Relaxed structures: Fm-3m SrO(100) on Ia-3 Gd2O3(110)

12 cells of SrO(100) on 2 of Gd2O3(110), with [011] along [001]; the film is strained by +4.1% and −1.9% in the plane and −0.4% along its normal. The learned potential PET-MAD placed the film on the substrate, for up to three pairs of terminations. DFT then relaxed up to 6 Å on each side of the interface, with the rest of the substrate held and the rest of the film rigid, and the same atoms of each slab alone.

The interface (80 Gd, 204 O and 84 Sr atoms), relaxed in r2SCAN+rVV10:
368
Lattice="6.1873 8.7502 0 -12.3746 8.7502 0 0 0 48" pbc="T T F"
O 0.876 4.303 6.628
O -2.218 13.053 6.628
O -8.52 11.083 6.694
O 0.761 11.083 6.694
Gd -8.03 8.959 6.827
Gd 1.25 8.959 6.827
O -2.565 5.975 6.859
O -6.801 7.079 6.908
O 2.48 7.079 6.908
O -5.659 14.725 6.859
Gd 1.564 2.264 7.002
Gd -4.621 6.597 7.017
Gd 4.66 6.597 7.017
Gd -1.53 11.014 7.002
O -0.645 2.017 7.2
Gd -1.237 4.229 7.164
O -10.089 8.773 7.229
O -0.808 8.773 7.229
O -3.738 10.767 7.2
Gd -4.33 12.979 7.164
Gd -7.53 5.41 8.322
Gd 1.751 5.41 8.322
O -3.969 7.934 8.535
O 5.312 7.934 8.535
O -5.194 5.288 8.599
Gd -1.749 7.345 8.612
O -7.052 9.601 8.61
O 2.229 9.601 8.61
O -8.288 14.038 8.599
Gd -4.843 16.096 8.612
Gd -7.906 11.785 8.703
Gd 1.375 11.785 8.703
O -2.598 3.417 8.834
O -0.466 5.474 8.847
O -5.691 12.168 8.834
O -3.559 14.224 8.847
Gd -1.718 1.28 8.934
O 2.132 3.162 8.903
Gd -4.812 10.03 8.934
O -0.961 11.912 8.903
O -10.02 8.64 10.246
O -0.739 8.64 10.246
O -7.184 6.539 10.326
O 2.097 6.539 10.326
Gd -4.848 6.729 10.372
Gd 4.433 6.729 10.372
O -0.471 2.337 10.504
O -3.565 11.087 10.504
Gd -1.538 4.38 10.585
O -2.618 6.421 10.645
Gd -7.742 8.751 10.597
Gd 1.539 8.751 10.597
Gd -4.632 13.13 10.585
O -5.712 15.171 10.645
Gd -10.624 10.786 10.811
Gd -1.343 10.786 10.811
O -8.28 10.966 10.82
O 1.001 10.966 10.82
O -5.444 8.827 10.903
O 3.837 8.827 10.903
Gd -10.634 7.519 12.185
Gd -1.353 7.519 12.185
O -2.605 3.268 12.257
O -5.177 5.64 12.27
O -5.699 12.018 12.257
O -8.271 14.39 12.27
Gd -1.353 1.368 12.423
O -0.489 5.318 12.351
Gd -7.54 5.743 12.423
Gd 1.741 5.743 12.423
Gd -4.447 10.118 12.423
O -3.582 14.069 12.351
O 2.083 3.5 12.495
O -1.01 12.25 12.495
O -8.425 7.937 12.576
O 0.856 7.937 12.576
O -11.519 9.571 12.589
O -2.238 9.571 12.589
Gd -4.835 3.418 12.66
Gd -7.928 12.169 12.66
O -5.331 8.743 13.998
O 3.95 8.743 13.998
Gd -1.741 4.512 14.08
O -2.355 6.801 14.092
Gd -4.835 13.262 14.08
O -5.448 15.552 14.092
O -8.542 10.623 14.223
O 0.739 10.623 14.223
Gd 1.547 2.188 14.317
Gd -4.641 6.563 14.317
Gd 4.641 6.563 14.317
Gd -1.547 10.938 14.317
O -0.739 2.502 14.412
O -3.833 11.252 14.412
O -6.926 6.324 14.542
O 2.355 6.324 14.542
O -3.95 4.383 14.637
Gd -7.54 8.613 14.555
Gd 1.741 8.613 14.555
O -7.043 13.133 14.637
Gd -1.353 0.957 15.974
O 2.238 3.554 16.046
Gd -4.447 9.707 15.974
O -0.856 12.304 16.046
O -0.856 5.189 16.059
O -11.365 9.626 16.14
O -2.084 9.626 16.14
O -3.95 13.939 16.059
Gd -1.741 7.382 16.212
Gd -7.928 11.757 16.212
Gd 1.353 11.757 16.212
Gd -4.835 16.132 16.212
O -8.792 7.807 16.284
O 0.489 7.807 16.284
Gd -7.928 5.606 16.449
Gd 1.353 5.606 16.449
O -4.104 7.485 16.365
O 5.177 7.485 16.365
O -6.676 9.857 16.378
O 2.605 9.857 16.378
O -3.833 4.3 17.787
O -6.926 13.05 17.787
O -1.01 2.14 17.881
Gd 1.353 2.325 17.869
O -4.104 10.891 17.881
Gd -1.741 11.075 17.869
O -6.676 6.7 18.012
O 2.605 6.7 18.012
Gd -1.547 4.375 18.106
Gd -7.734 8.75 18.106
Gd 1.547 8.75 18.106
Gd -4.641 13.125 18.106
O -8.792 10.8 18.201
O 0.489 10.8 18.201
Gd -4.447 6.426 18.344
O -2.084 6.61 18.331
Gd -7.54 15.176 18.344
O -5.177 15.36 18.331
O 0.739 4.45 18.426
O -2.355 13.201 18.426
Gd -4.407 3.161 19.762
O 0.453 7.611 19.803
O -2.113 9.904 19.751
Gd -7.547 11.879 19.756
O -8.785 7.673 19.868
O 2.638 9.695 19.917
O -11.339 10.056 19.871
Gd -4.473 10.064 19.94
Gd -1.317 1.411 20.014
Gd 1.728 5.719 19.996
Gd -7.505 5.784 20.017
O 5.202 7.914 20.031
O -6.69 9.673 19.952
O -4.142 7.826 20.125
O -5.339 12.303 20.121
O -8.425 13.943 20.145
O -2.195 3.592 20.197
O -5.323 5.194 20.204
Gd -1.811 7.712 20.237
Gd -11.009 7.85 20.2
O 0.852 4.382 21.623
Gd 1.303 8.85 21.557
O 0.727 11.112 21.58
O -8.528 11.171 21.646
O -2.19 13.107 21.552
Gd -1.538 10.922 21.714
Gd 4.618 6.581 21.841
Gd -7.912 8.899 21.753
O -5.455 15.038 21.752
O -2.417 6.214 21.877
O 2.375 6.913 21.919
Gd 1.573 2.238 21.977
O -3.8 10.726 21.981
Gd -4.415 13.034 22.024
Gd -4.698 6.494 22.09
O -6.97 6.849 22.072
O -0.888 8.757 22.149
O -0.722 1.905 22.176
Gd -1.381 4.211 22.296
O -10.133 8.777 22.307
Gd 1.782 5.401 23.537
O 5.334 7.871 23.648
O 2.005 9.365 23.648
Gd -1.44 13.848 23.551
O -8.279 14.065 23.567
O -5.359 5.05 23.716
Gd -1.687 7.494 23.685
O -3.867 7.982 23.706
O -6.972 9.71 23.693
Gd 1.213 11.597 23.748
Gd -7.818 11.933 23.714
O -5.561 12.208 23.678
Gd -4.906 16.08 23.652
O -2.714 3.154 23.803
Gd 4.144 9.728 23.81
Gd -4.811 10.03 23.792
O -1.129 11.619 23.789
O 2.222 3.214 23.903
O -0.443 5.686 23.852
O -3.573 14.378 23.867
Sr -7.823 15.184 25.71
Sr -4.694 13.066 25.799
O 1.971 6.063 25.885
O -1.165 8.248 25.863
Sr 1.446 8.669 25.962
O 4.047 9.255 26.039
O -4.223 10.435 25.951
Sr -1.606 10.906 26.011
O -5.25 15.668 26.005
O 1.011 11.26 26.065
O -7.476 12.43 26.062
O -1.919 13.469 26.112
Sr -5.611 5.143 26.239
Sr -8.8 7.151 26.235
Sr -3.802 7.848 26.24
Sr 0.44 0.704 26.285
Sr -2.608 3.074 26.291
Sr 2.369 3.408 26.29
Sr -0.576 5.619 26.251
Sr -6.985 9.934 26.268
O -0.121 3.137 26.444
O -3.094 5.505 26.45
O -6.31 7.542 26.408
O -9.447 9.613 26.38
O 4.543 6.475 28.619
O 1.453 8.65 28.596
Sr 4.013 9.02 28.645
O -1.631 10.831 28.641
Sr -7.302 12.676 28.618
O -4.727 13.029 28.594
Sr -5.283 15.542 28.635
O 0.4 0.606 28.719
Sr 2.021 6.114 28.667
O -8.878 7.157 28.713
O -3.684 7.986 28.749
Sr -1.117 8.301 28.666
O -6.789 10.113 28.747
Sr -4.226 10.512 28.655
Sr 0.945 11.21 28.682
Sr -2.139 13.374 28.658
O -2.694 2.83 28.782
Sr -0.099 3.193 28.828
O 2.488 3.565 28.779
O -5.732 4.992 28.765
Sr -3.166 5.412 28.826
O -0.545 5.781 28.769
Sr -6.279 7.549 28.807
Sr -9.386 9.719 28.8
Sr 0.427 0.636 31.273
Sr -2.667 2.824 31.273
O -0.088 3.188 31.273
Sr 2.49 3.553 31.273
Sr -5.76 5.011 31.273
O -3.182 5.376 31.273
Sr -0.604 5.74 31.273
O 1.974 6.105 31.273
Sr 4.552 6.47 31.273
Sr -8.854 7.199 31.273
O -6.276 7.563 31.273
Sr -3.698 7.928 31.273
O -1.12 8.293 31.273
Sr 1.458 8.657 31.273
O 4.036 9.022 31.273
O -9.369 9.751 31.273
Sr -6.791 10.116 31.273
O -4.213 10.48 31.273
Sr -1.635 10.845 31.273
O 0.943 11.209 31.273
O -7.307 12.668 31.273
Sr -4.729 13.032 31.273
O -2.151 13.397 31.273
O -5.245 15.585 31.273
O 0.427 0.636 33.836
O -2.667 2.824 33.836
Sr -0.088 3.188 33.836
O 2.49 3.553 33.836
O -5.76 5.011 33.836
Sr -3.182 5.376 33.836
O -0.604 5.74 33.836
Sr 1.974 6.105 33.836
O 4.552 6.47 33.836
O -8.854 7.199 33.836
Sr -6.276 7.563 33.836
O -3.698 7.928 33.836
Sr -1.12 8.293 33.836
O 1.458 8.657 33.836
Sr 4.036 9.022 33.836
Sr -9.369 9.751 33.836
O -6.791 10.116 33.836
Sr -4.213 10.48 33.836
O -1.635 10.845 33.836
Sr 0.943 11.209 33.836
Sr -7.307 12.668 33.836
O -4.729 13.032 33.836
Sr -2.151 13.397 33.836
Sr -5.245 15.585 33.836
Sr 0.427 0.636 36.399
Sr -2.667 2.824 36.399
O -0.088 3.188 36.399
Sr 2.49 3.553 36.399
Sr -5.76 5.011 36.399
O -3.182 5.376 36.399
Sr -0.604 5.74 36.399
O 1.974 6.105 36.399
Sr 4.552 6.47 36.399
Sr -8.854 7.199 36.399
O -6.276 7.563 36.399
Sr -3.698 7.928 36.399
O -1.12 8.293 36.399
Sr 1.458 8.657 36.399
O 4.036 9.022 36.399
O -9.369 9.751 36.399
Sr -6.791 10.116 36.399
O -4.213 10.48 36.399
Sr -1.635 10.845 36.399
O 0.943 11.209 36.399
O -7.307 12.668 36.399
Sr -4.729 13.032 36.399
O -2.151 13.397 36.399
O -5.245 15.585 36.399
O 0.425 0.634 38.965
O -2.669 2.822 38.965
Sr -0.087 3.191 38.963
O 2.488 3.551 38.965
O -5.762 5.009 38.965
Sr -3.18 5.378 38.963
O -0.606 5.738 38.965
Sr 1.976 6.107 38.963
O 4.55 6.467 38.965
O -8.856 7.197 38.965
Sr -6.274 7.566 38.963
O -3.7 7.926 38.965
Sr -1.118 8.295 38.963
O 1.456 8.655 38.965
Sr 4.038 9.024 38.963
Sr -9.368 9.753 38.963
O -6.793 10.113 38.965
Sr -4.212 10.482 38.963
O -1.637 10.842 38.965
Sr 0.945 11.211 38.963
Sr -7.305 12.67 38.963
O -4.731 13.03 38.965
Sr -2.149 13.399 38.963
Sr -5.243 15.586 38.963
O -0.089 3.178 41.428
O -3.183 5.365 41.428
O 1.973 6.095 41.428
O -6.277 7.553 41.428
O -1.12 8.282 41.428
O 4.036 9.011 41.428
O -9.37 9.741 41.428
O -4.214 10.47 41.428
O 0.942 11.199 41.428
O -7.308 12.657 41.428
O -2.152 13.386 41.428
O -5.245 15.574 41.428
Sr 0.426 0.634 41.492
Sr -2.668 2.822 41.492
Sr 2.488 3.551 41.492
Sr -5.762 5.01 41.492
Sr -0.605 5.739 41.492
Sr 4.551 6.468 41.492
Sr -8.855 7.197 41.492
Sr -3.699 7.926 41.492
Sr 1.457 8.655 41.492
Sr -6.793 10.114 41.492
Sr -1.637 10.843 41.492
Sr -4.73 13.03 41.492

The strained slab of Fm-3m SrO(100) alone (84 O and 84 Sr atoms), relaxed in r2SCAN+rVV10:
168
Lattice="6.1873 8.7502 0 -12.3746 8.7502 0 0 0 28.8" pbc="T T F"
Sr 0.43 0.641 6.756
Sr -2.664 2.829 6.756
O -0.085 3.189 6.812
Sr 2.492 3.558 6.756
Sr -5.758 5.016 6.756
O -3.179 5.376 6.812
Sr -0.602 5.745 6.756
O 1.977 6.106 6.812
Sr 4.554 6.475 6.756
Sr -8.851 7.204 6.756
O -6.273 7.564 6.812
Sr -3.695 7.933 6.756
O -1.117 8.293 6.812
Sr 1.461 8.662 6.756
O 4.04 9.023 6.812
O -9.366 9.752 6.812
Sr -6.789 10.12 6.756
O -4.21 10.481 6.812
Sr -1.633 10.85 6.756
O 0.946 11.21 6.812
O -7.304 12.668 6.812
Sr -4.727 13.037 6.756
O -2.148 13.398 6.812
O -5.241 15.585 6.812
O 0.43 0.64 9.257
O -2.663 2.828 9.257
Sr -0.086 3.194 9.283
O 2.493 3.557 9.257
O -5.757 5.015 9.257
Sr -3.179 5.381 9.283
O -0.601 5.745 9.257
Sr 1.977 6.111 9.283
O 4.555 6.474 9.257
O -8.851 7.203 9.257
Sr -6.273 7.569 9.283
O -3.695 7.932 9.257
Sr -1.117 8.298 9.283
O 1.461 8.661 9.257
Sr 4.039 9.027 9.283
Sr -9.367 9.757 9.283
O -6.788 10.12 9.257
Sr -4.21 10.486 9.283
O -1.632 10.849 9.257
Sr 0.946 11.215 9.283
Sr -7.304 12.673 9.283
O -4.726 13.037 9.257
Sr -2.148 13.402 9.283
Sr -5.242 15.59 9.283
Sr 0.431 0.642 11.837
Sr -2.663 2.83 11.837
O -0.085 3.194 11.837
Sr 2.493 3.559 11.837
Sr -5.757 5.017 11.837
O -3.179 5.382 11.837
Sr -0.601 5.746 11.837
O 1.978 6.111 11.837
Sr 4.556 6.475 11.837
Sr -8.85 7.205 11.837
O -6.272 7.569 11.837
Sr -3.694 7.934 11.837
O -1.116 8.298 11.837
Sr 1.462 8.663 11.837
O 4.04 9.028 11.837
O -9.366 9.757 11.837
Sr -6.788 10.121 11.837
O -4.21 10.486 11.837
Sr -1.632 10.851 11.837
O 0.946 11.215 11.837
O -7.304 12.674 11.837
Sr -4.725 13.038 11.837
O -2.147 13.403 11.837
O -5.241 15.59 11.837
O 0.431 0.642 14.4
O -2.663 2.83 14.4
Sr -0.085 3.194 14.4
O 2.493 3.559 14.4
O -5.757 5.017 14.4
Sr -3.179 5.382 14.4
O -0.601 5.746 14.4
Sr 1.978 6.111 14.4
O 4.556 6.475 14.4
O -8.85 7.205 14.4
Sr -6.272 7.569 14.4
O -3.694 7.934 14.4
Sr -1.116 8.298 14.4
O 1.462 8.663 14.4
Sr 4.04 9.028 14.4
Sr -9.366 9.757 14.4
O -6.788 10.121 14.4
Sr -4.21 10.486 14.4
O -1.632 10.851 14.4
Sr 0.946 11.215 14.4
Sr -7.304 12.674 14.4
O -4.725 13.038 14.4
Sr -2.147 13.403 14.4
Sr -5.241 15.59 14.4
Sr 0.431 0.642 16.963
Sr -2.663 2.83 16.963
O -0.085 3.194 16.963
Sr 2.493 3.559 16.963
Sr -5.757 5.017 16.963
O -3.179 5.382 16.963
Sr -0.601 5.746 16.963
O 1.978 6.111 16.963
Sr 4.556 6.475 16.963
Sr -8.85 7.205 16.963
O -6.272 7.569 16.963
Sr -3.694 7.934 16.963
O -1.116 8.298 16.963
Sr 1.462 8.663 16.963
O 4.04 9.028 16.963
O -9.366 9.757 16.963
Sr -6.788 10.121 16.963
O -4.21 10.486 16.963
Sr -1.632 10.851 16.963
O 0.946 11.215 16.963
O -7.304 12.674 16.963
Sr -4.725 13.038 16.963
O -2.147 13.403 16.963
O -5.241 15.59 16.963
O 0.429 0.64 19.529
O -2.665 2.827 19.529
Sr -0.083 3.196 19.527
O 2.491 3.557 19.529
O -5.759 5.015 19.529
Sr -3.177 5.384 19.527
O -0.602 5.744 19.529
Sr 1.979 6.113 19.527
O 4.554 6.473 19.529
O -8.852 7.202 19.529
Sr -6.271 7.571 19.527
O -3.696 7.932 19.529
Sr -1.114 8.3 19.527
O 1.46 8.661 19.529
Sr 4.042 9.03 19.527
Sr -9.364 9.759 19.527
O -6.79 10.119 19.529
Sr -4.208 10.488 19.527
O -1.634 10.848 19.529
Sr 0.948 11.217 19.527
Sr -7.302 12.676 19.527
O -4.727 13.036 19.529
Sr -2.146 13.405 19.527
Sr -5.239 15.592 19.527
O -0.086 3.184 21.992
O -3.179 5.371 21.992
O 1.977 6.1 21.992
O -6.273 7.559 21.992
O -1.117 8.288 21.992
O 4.039 9.017 21.992
O -9.367 9.746 21.992
O -4.21 10.476 21.992
O 0.946 11.205 21.992
O -7.304 12.663 21.992
O -2.148 13.392 21.992
O -5.242 15.58 21.992
Sr 0.429 0.64 22.055
Sr -2.664 2.828 22.055
Sr 2.492 3.557 22.055
Sr -5.758 5.015 22.055
Sr -0.602 5.744 22.055
Sr 4.554 6.474 22.055
Sr -8.852 7.203 22.055
Sr -3.696 7.932 22.055
Sr 1.461 8.661 22.055
Sr -6.789 10.12 22.055
Sr -1.633 10.849 22.055
Sr -4.727 13.036 22.055

The interface (80 Gd, 204 O and 84 Sr atoms), relaxed in r2SCAN+rVV10:
368
Lattice="6.1873 8.7502 0 -12.3746 8.7502 0 0 0 48" pbc="T T F"
O -3.78 8.121 6.723
O 5.501 8.121 6.723
O -7.148 9.618 6.684
O 2.133 9.618 6.684
O -5.309 5.198 6.802
Gd 1.771 5.185 6.756
O -8.402 13.948 6.802
Gd -1.323 13.935 6.756
O -0.416 5.6 6.914
O -3.51 14.35 6.914
O 2.098 3.131 7.028
Gd -1.784 7.336 6.954
Gd -7.927 11.725 6.95
Gd 1.354 11.725 6.95
O -0.996 11.882 7.028
Gd -4.878 16.086 6.954
O -2.712 3.303 7.09
Gd -4.987 9.948 7.106
Gd 4.294 9.948 7.106
O -5.806 12.053 7.09
Gd -4.83 6.703 8.303
Gd 4.451 6.703 8.303
O -10.045 8.646 8.282
O -0.764 8.646 8.282
O -7.197 6.516 8.425
O 2.084 6.516 8.425
Gd -1.507 4.33 8.54
Gd -4.601 13.081 8.54
O -0.491 2.303 8.576
Gd -7.763 8.736 8.604
Gd 1.518 8.736 8.604
O -3.585 11.053 8.576
O -2.595 6.398 8.711
O -5.688 15.149 8.711
O -5.512 8.861 8.949
O 3.769 8.861 8.949
Gd -10.669 10.774 8.884
Gd -1.388 10.774 8.884
O -8.318 10.929 8.951
O 0.962 10.929 8.951
O -2.601 3.291 10.347
O -5.173 5.671 10.325
Gd -1.333 7.495 10.306
O -5.694 12.041 10.347
O -8.266 14.421 10.325
Gd -4.427 16.245 10.306
O -0.475 5.331 10.436
O -3.569 14.081 10.436
Gd -1.362 1.392 10.513
Gd -7.538 5.739 10.521
Gd 1.743 5.739 10.521
Gd -4.455 10.142 10.513
O 2.074 3.515 10.584
O -1.02 12.266 10.584
Gd -4.825 3.442 10.743
O -8.447 7.917 10.669
O 0.834 7.917 10.669
O -11.51 9.545 10.684
O -2.229 9.545 10.684
Gd -7.919 12.193 10.743
O -5.331 8.743 12.033
O 3.95 8.743 12.033
Gd -1.741 4.512 12.115
O -2.355 6.801 12.127
Gd -4.835 13.262 12.115
O -5.448 15.552 12.127
O -8.542 10.623 12.258
O 0.739 10.623 12.258
Gd 1.547 2.188 12.352
O -0.739 2.502 12.447
Gd -4.641 6.563 12.352
Gd 4.641 6.563 12.352
Gd -1.547 10.938 12.352
O -3.833 11.252 12.447
O -6.926 6.324 12.577
O 2.355 6.324 12.577
Gd -7.54 8.613 12.59
Gd 1.741 8.613 12.59
O -3.95 4.383 12.672
O -7.043 13.133 12.672
Gd -1.353 0.957 14.009
Gd -4.447 9.707 14.009
O 2.238 3.554 14.081
O -0.856 5.189 14.093
O -0.856 12.304 14.081
O -3.95 13.939 14.093
Gd -1.741 7.382 14.247
O -11.365 9.626 14.175
O -2.084 9.626 14.175
Gd -7.928 11.757 14.247
Gd 1.353 11.757 14.247
Gd -4.835 16.132 14.247
O -8.792 7.807 14.318
O 0.489 7.807 14.318
O -4.104 7.485 14.4
O 5.177 7.485 14.4
O -6.676 9.857 14.413
O 2.605 9.857 14.413
Gd -7.928 5.606 14.484
Gd 1.353 5.606 14.484
O -3.833 4.3 15.822
O -6.926 13.05 15.822
O -1.01 2.14 15.916
Gd 1.353 2.325 15.904
O -4.104 10.891 15.916
Gd -1.741 11.075 15.904
O -6.676 6.7 16.047
O 2.605 6.7 16.047
Gd -1.547 4.375 16.141
Gd -7.734 8.75 16.141
Gd 1.547 8.75 16.141
Gd -4.641 13.125 16.141
O -8.792 10.8 16.236
O 0.489 10.8 16.236
Gd -4.447 6.426 16.379
O -2.084 6.61 16.366
Gd -7.54 15.176 16.379
O -5.177 15.36 16.366
O 0.739 4.45 16.46
O -2.355 13.201 16.46
Gd -4.447 3.144 17.798
Gd -7.54 11.894 17.798
O -8.792 7.643 17.869
O 0.489 7.643 17.869
O -11.364 10.015 17.882
O -2.083 10.015 17.882
Gd -1.353 1.368 18.036
Gd -7.54 5.743 18.036
Gd 1.741 5.743 18.036
O -6.676 9.694 17.964
O 2.605 9.693 17.964
Gd -4.447 10.118 18.036
O -4.104 7.875 18.107
O 5.177 7.875 18.107
O -2.238 3.562 18.189
O -5.331 5.196 18.202
O -5.331 12.312 18.189
O -8.425 13.946 18.202
Gd -11.022 7.794 18.273
Gd -1.741 7.794 18.273
O 0.886 4.413 19.636
O 0.675 11.136 19.617
O -2.287 13.097 19.569
Gd -7.928 8.911 19.693
Gd 1.325 8.876 19.68
O -8.514 11.196 19.724
O -5.464 14.96 19.813
Gd 1.575 2.237 19.898
O -2.335 6.283 19.883
Gd -4.611 6.623 19.945
Gd -1.589 10.9 19.906
Gd -7.756 15.276 19.926
O -6.918 6.905 19.992
O 2.355 6.882 20.042
O -0.692 1.996 20.111
Gd -1.302 4.298 20.127
O -3.877 10.654 20.189
Gd -4.473 12.921 20.16
O -0.878 8.744 20.311
O -10.158 8.765 20.289
Gd -7.521 5.339 21.496
O 5.332 7.924 21.644
O 2.254 9.632 21.595
O -5.206 5.266 21.67
Gd 1.782 5.394 21.696
O -3.939 7.901 21.746
O -7.07 9.547 21.673
Gd 1.373 11.812 21.662
O -2.584 3.445 21.816
O -8.27 14.01 21.78
Gd -4.883 16.061 21.786
Gd -7.934 11.734 21.899
O -0.982 11.9 21.859
O -3.562 14.228 21.916
Gd -1.721 1.256 21.982
O 2.075 3.132 21.959
Gd -1.74 7.404 22.015
O -5.668 12.15 22.004
O -0.479 5.475 22.072
Gd -4.851 9.929 22.228
O -7.308 6.286 23.514
Gd -4.933 6.568 23.507
Gd 4.487 6.85 23.468
O -10.188 8.488 23.466
O -0.496 2.349 23.584
Gd -1.635 4.284 23.582
O 2.178 6.67 23.561
Gd -7.848 8.533 23.639
O -0.706 8.804 23.561
Gd -4.442 13.19 23.592
O -2.755 6.172 23.744
Gd 1.645 8.925 23.673
Gd -10.709 10.565 23.74
O -3.481 11.126 23.678
O 1.06 11.194 23.744
O -5.799 14.894 23.736
O 3.86 8.926 23.836
Gd -1.236 10.917 23.776
O -5.622 8.63 23.915
O -8.461 10.775 23.866
Sr -4.705 16.277 25.688
Sr -1.492 1.12 25.799
O -2.069 3.723 25.883
Sr -7.664 5.537 25.87
O -5.13 5.898 25.871
O -1.083 11.618 25.947
Sr 1.526 11.969 25.949
O -4.03 13.726 25.867
O 5.019 7.186 26.012
O -8.146 8.129 25.957
O 1.853 9.328 26.021
O -11.179 10.263 25.982
Sr 2.474 6.796 26.149
Sr -6.783 13.46 26.142
Sr 0.576 4.039 26.239
Sr -2.606 6.271 26.171
Sr -0.619 8.826 26.209
Sr -3.656 11.158 26.19
O 3.076 4.365 26.312
O -0.05 6.416 26.349
Sr -5.571 8.532 26.265
Sr -8.581 10.669 26.274
O -3.075 8.733 26.409
O -6.12 11.058 26.386
O -4.638 16.361 28.547
O -1.545 1.094 28.554
Sr -2.088 3.605 28.611
O -7.721 5.459 28.552
Sr -5.174 5.806 28.63
Sr 5.153 7.304 28.567
Sr -8.274 7.99 28.605
Sr 2.067 9.444 28.59
Sr -11.33 10.131 28.593
Sr -1.03 11.645 28.597
O 1.537 12.008 28.57
O -6.689 13.512 28.634
Sr -4.101 13.848 28.574
O 0.499 3.943 28.652
O -2.622 6.133 28.714
O 2.564 6.909 28.691
O -5.696 8.343 28.739
O -0.507 9.086 28.693
O -8.765 10.536 28.742
O -3.575 11.311 28.714
Sr -9.271 13.119 28.738
Sr -0.013 6.516 28.751
Sr -3.088 8.723 28.778
Sr -6.162 10.952 28.769
O -2.064 3.621 31.217
Sr 0.514 3.986 31.217
O -5.158 5.809 31.217
Sr -2.579 6.173 31.217
O -0.001 6.538 31.217
Sr 2.577 6.903 31.217
O -8.251 7.996 31.217
Sr -5.673 8.361 31.217
O -3.095 8.726 31.217
Sr -0.517 9.09 31.217
O 2.061 9.455 31.217
Sr 4.639 9.819 31.217
O -11.345 10.184 31.217
Sr -8.767 10.549 31.217
O -6.189 10.913 31.217
Sr -3.611 11.278 31.217
O -1.033 11.642 31.217
Sr 1.545 12.007 31.217
O -9.282 13.101 31.217
Sr -6.704 13.465 31.217
O -4.126 13.83 31.217
Sr -1.548 14.194 31.217
O -7.22 16.017 31.217
Sr -4.642 16.382 31.217
Sr -2.064 3.621 33.78
O 0.514 3.986 33.78
Sr -5.158 5.809 33.78
O -2.579 6.173 33.78
Sr -0.001 6.538 33.78
O 2.577 6.903 33.78
Sr -8.251 7.996 33.78
O -5.673 8.361 33.78
Sr -3.095 8.726 33.78
O -0.517 9.09 33.78
Sr 2.061 9.455 33.78
O 4.639 9.819 33.78
Sr -11.345 10.184 33.78
O -8.767 10.549 33.78
Sr -6.189 10.913 33.78
O -3.611 11.278 33.78
Sr -1.033 11.642 33.78
O 1.545 12.007 33.78
Sr -9.282 13.101 33.78
O -6.704 13.465 33.78
Sr -4.126 13.83 33.78
O -1.548 14.194 33.78
Sr -7.22 16.017 33.78
O -4.642 16.382 33.78
O -2.064 3.621 36.343
Sr 0.514 3.986 36.343
O -5.158 5.809 36.343
Sr -2.579 6.173 36.343
O -0.001 6.538 36.343
Sr 2.577 6.903 36.343
O -8.251 7.996 36.343
Sr -5.673 8.361 36.343
O -3.095 8.726 36.343
Sr -0.517 9.09 36.343
O 2.061 9.455 36.343
Sr 4.639 9.819 36.343
O -11.345 10.184 36.343
Sr -8.767 10.549 36.343
O -6.189 10.913 36.343
Sr -3.611 11.278 36.343
O -1.033 11.642 36.343
Sr 1.545 12.007 36.343
O -9.282 13.101 36.343
Sr -6.704 13.465 36.343
O -4.126 13.83 36.343
Sr -1.548 14.194 36.343
O -7.22 16.017 36.343
Sr -4.642 16.382 36.343
Sr -2.062 3.623 38.907
O 0.512 3.984 38.909
Sr -5.156 5.811 38.907
O -2.582 6.171 38.909
Sr 0 6.54 38.907
O 2.575 6.9 38.909
Sr -8.25 7.998 38.907
O -5.675 8.359 38.909
Sr -3.093 8.728 38.907
O -0.519 9.088 38.909
Sr 2.063 9.457 38.907
O 4.637 9.817 38.909
Sr -11.343 10.186 38.907
O -8.769 10.546 38.909
Sr -6.187 10.915 38.907
O -3.613 11.275 38.909
Sr -1.031 11.644 38.907
O 1.543 12.005 38.909
Sr -9.281 13.103 38.907
O -6.706 13.463 38.909
Sr -4.125 13.832 38.907
O -1.55 14.192 38.909
Sr -7.218 16.019 38.907
O -4.644 16.38 38.909
O -2.065 3.611 41.372
Sr 0.513 3.984 41.436
O -5.158 5.798 41.372
Sr -2.581 6.171 41.436
O -0.002 6.528 41.372
Sr 2.575 6.901 41.436
O -8.252 7.986 41.372
Sr -5.674 8.359 41.436
O -3.096 8.715 41.372
Sr -0.518 9.088 41.436
O 2.06 9.444 41.372
Sr 4.638 9.817 41.436
O -11.346 10.174 41.372
Sr -8.768 10.547 41.436
O -6.189 10.903 41.372
Sr -3.612 11.276 41.436
O -1.033 11.632 41.372
Sr 1.544 12.005 41.436
O -9.283 13.09 41.372
Sr -6.706 13.463 41.436
O -4.127 13.819 41.372
Sr -1.55 14.192 41.436
O -7.221 16.007 41.372
Sr -4.643 16.38 41.436
